Relaxed point defects in LiKCa2Mn2V2Mg2P6O24 (P1)

Each is one defect in a periodic cell, named by the atoms that it adds and removes. Nearby atoms may have rearranged, and its site needn't be the most stable one. Unless it was free, the lattice is the bulk crystal's, which may come from another functional.

One Mn vacancy (Ca6K3Li3Mg6Mn5O72P18V6, net moment 9 μB), relaxed in r2SCAN+U:
119
Lattice="-6.5054 -6.7611 -6.0516 1.4025 10.6505 -6.0114 12.0105 12.5854 -12.0168" pbc="T T T"
O 5.897 12.412 -20.467
O 7.316 16.866 -20.371
O 6.166 9.698 -19.172
Mg 4.918 11.543 -18.783
O 8.083 14.807 -18.658
O 3.864 8.156 -18.334
Ca 9.464 19.037 -18.116
O 6.637 12.16 -17.823
V 5.561 8.908 -17.262
P 7.778 15.438 -17.277
O 4.378 10.674 -16.953
O 8.705 16.657 -16.996
Mn 2.657 7.572 -16.613
O 8.754 11.678 -16.573
Mn 11.005 16.265 -16.567
P 7.205 11.559 -16.523
O 7.039 10.033 -16.373
Li 5.551 6.004 -16.245
O 7.976 14.403 -16.16
O 2.203 9.751 -16.108
O 10.64 18.409 -16.115
V 9.838 13.331 -15.86
P 3.344 10.799 -15.821
P 11.776 19.459 -15.805
O 11.159 20.847 -15.828
O 4.66 7.909 -15.592
O 6.56 12.199 -15.277
Ca -0.025 9.124 -15.045
O 2.213 6.348 -14.885
O 10.49 15.089 -14.812
O 4.022 10.509 -14.455
Mg 7.204 13.864 -14.276
Mg -1.068 5.116 -14.205
P 5.352 7.643 -14.223
O 0.703 4.038 -13.902
O 6.499 8.639 -13.919
O 9.036 12.769 -13.936
K 3.948 4.459 -13.604
O 0.035 6.7 -13.601
P 1.571 6.885 -13.584
O 1.664 8.429 -13.555
Mn 6.07 10.831 -13.626
O 8.263 15.425 -13.545
P 9.793 15.615 -13.538
O 9.931 17.149 -13.498
O -0.058 1.768 -13.193
O 4.313 7.771 -13.091
O 8.254 10.525 -13.134
P 0.876 2.969 -12.801
Mg 3.084 9.652 -12.786
O 10.658 11.191 -12.797
P 9.235 11.722 -12.824
O 2.325 2.517 -12.713
O -2.075 4.165 -12.651
O 6.311 12.851 -12.658
O 2.238 6.208 -12.381
Ca -0.451 -0.373 -12.054
Ca -0.78 8.207 -12.027
O 4.84 10.242 -11.804
O 0.38 3.529 -11.459
O 8.879 12.356 -11.46
P -2.397 4.836 -11.293
O 4.894 5.249 -11.27
V 3.678 7.018 -11.265
P 6.022 13.435 -11.262
O 4.552 13.898 -11.227
O -1.622 6.146 -11.123
O 2.581 8.724 -10.958
O 6.953 14.655 -10.97
O -2.888 -0.549 -10.576
P -2.915 1.002 -10.566
O -1.374 1.279 -10.603
P 5.36 9.6 -10.512
O 6.916 9.622 -10.481
O 5.136 8.052 -10.443
Li 3.493 4.319 -10.3
O -2.111 3.865 -10.11
O 6.193 12.398 -10.14
O 0.353 8.033 -10.023
O 1.327 1.545 -9.796
V -0.336 2.783 -9.849
P 1.561 8.955 -9.795
V 8.001 11.329 -9.801
O 2.972 6.155 -9.631
O -3.586 1.516 -9.284
O 4.742 10.222 -9.252
Ca -1.656 7.36 -9.138
Ca 6.989 7.368 -9.09
O 0.333 4.257 -8.699
O 4.073 4.35 -8.399
O 2.237 8.646 -8.43
P -4.793 -2.999 -8.258
O 3.727 13.003 -8.33
Mg -2.964 3.19 -8.213
P 3.548 5.793 -8.247
O -3.646 -1.974 -7.978
O -1.136 2.094 -8.013
O 4.704 6.76 -7.869
K 2.183 2.594 -7.576
Mn -4.111 0.186 -7.507
P -0.349 4.869 -7.476
O -0.27 6.418 -7.464
Mn 4.207 8.944 -7.519
O -1.877 4.654 -7.417
O 2.463 5.893 -7.169
O -1.888 -0.13 -7.142
O 0.507 0.617 -6.772
P -0.934 1.083 -6.848
Mg 1.263 7.65 -6.806
O 0.274 4.244 -6.201
O 2.963 8.365 -5.778
O -1.349 1.77 -5.529
O -5.321 -5.525 -5.241
V 1.992 5.05 -5.239
O 0.824 6.771 -4.902
Li 1.981 2.146 -4.204
O -0.288 -0.235 -3.833
O 1.059 3.999 -3.6
K 0.263 0.679 -1.533
